Relaxed structures: Hf3Pd12Ag

One point defect at a time was put into Hf3Pd12Ag: Pd vacancy (site 2 of 5); Ag-on-Hf antisite (site 1 of 2). The perfect cell has 32 atoms. Its lattice was held, and the atoms relaxed.

Hf3Pd12Ag (P4/mmm), relaxed in r2SCAN (VASP):
{"group": "P4/mmm", "cell": {"a": 3.975, "c": 15.938}, "sites": [["Ag", "1b", 0, 0, 0.5], ["Hf", "1a", 0, 0, 0], ["Hf", "2g", 0, 0, 0.254], ["Pd", "1c", 0.5, 0.5, 0], ["Pd", "1d", 0.5, 0.5, 0.5], ["Pd", "2h", 0.5, 0.5, 0.2473], ["Pd", "4i", 0, 0.5, 0.1238], ["Pd", "4i", 0, 0.5, 0.3711]]}

Hf3Pd12Ag (P4/mmm), relaxed in PBEsol (VASP):
{"group": "P4/mmm", "cell": {"a": 3.943, "c": 15.797}, "sites": [["Ag", "1b", 0, 0, 0.5], ["Hf", "1a", 0, 0, 0], ["Hf", "2g", 0, 0, 0.2544], ["Pd", "1c", 0.5, 0.5, 0], ["Pd", "1d", 0.5, 0.5, 0.5], ["Pd", "2h", 0.5, 0.5, 0.2482], ["Pd", "4i", 0, 0.5, 0.1242], ["Pd", "4i", 0, 0.5, 0.3724]]}

A neutral Pd vacancy (site 2 of 5) in Hf3Pd12Ag (P4/mmm), 32-atom cell, relaxed in r2SCAN (VASP):
{"group": "I4/mmm", "cell": {"a": 5.621, "c": 31.875}, "sites": [["Ag", "4c", 0, 0.5, 0], ["Hf", "4d", 0, 0.5, 0.25], ["Hf", "8g", 0, 0.5, 0.1223], ["Pd", "2a", 0, 0, 0], ["Pd", "4e", 0, 0, 0.1257], ["Pd", "4e", 0, 0, 0.2501], ["Pd", "4e", 0, 0, 0.3743], ["Pd", "16m", 0.2491, 0.2491, 0.4363], ["Pd", "16m", 0.2498, 0.2498, 0.1878]]}

A neutral Pd vacancy (site 2 of 5) in Hf3Pd12Ag (P4/mmm), 32-atom cell, relaxed in PBEsol (VASP):
{"group": "I4/mmm", "cell": {"a": 5.576, "c": 31.594}, "sites": [["Ag", "4c", 0, 0.5, 0], ["Hf", "4d", 0, 0.5, 0.25], ["Hf", "8g", 0, 0.5, 0.1222], ["Pd", "2a", 0, 0, 0], ["Pd", "4e", 0, 0, 0.1253], ["Pd", "4e", 0, 0, 0.2501], ["Pd", "4e", 0, 0, 0.3748], ["Pd", "16m", 0.2491, 0.2491, 0.437], ["Pd", "16m", 0.2498, 0.2498, 0.1876]]}

A neutral Ag-on-Hf antisite (site 1 of 2) in Hf3Pd12Ag (P4/mmm), 32-atom cell, relaxed in r2SCAN (VASP):
{"group": "I4/mmm", "cell": {"a": 5.621, "c": 31.875}, "sites": [["Ag", "2a", 0, 0, 0], ["Ag", "4e", 0, 0, 0.2499], ["Hf", "2b", 0, 0, 0.5], ["Hf", "4e", 0, 0, 0.1263], ["Hf", "4e", 0, 0, 0.3757], ["Pd", "4c", 0, 0.5, 0], ["Pd", "4d", 0, 0.5, 0.25], ["Pd", "8g", 0, 0.5, 0.1245], ["Pd", "16m", 0.2483, 0.2483, 0.4371], ["Pd", "16m", 0.2498, 0.2498, 0.3141]]}

A neutral Ag-on-Hf antisite (site 1 of 2) in Hf3Pd12Ag (P4/mmm), 32-atom cell, relaxed in PBEsol (VASP):
{"group": "I4/mmm", "cell": {"a": 5.576, "c": 31.594}, "sites": [["Ag", "2a", 0, 0, 0], ["Ag", "4e", 0, 0, 0.25], ["Hf", "2b", 0, 0, 0.5], ["Hf", "4e", 0, 0, 0.1263], ["Hf", "4e", 0, 0, 0.3753], ["Pd", "4c", 0, 0.5, 0], ["Pd", "4d", 0, 0.5, 0.25], ["Pd", "8g", 0, 0.5, 0.1248], ["Pd", "16m", 0.2487, 0.2487, 0.4371], ["Pd", "16m", 0.25, 0.25, 0.3135]]}
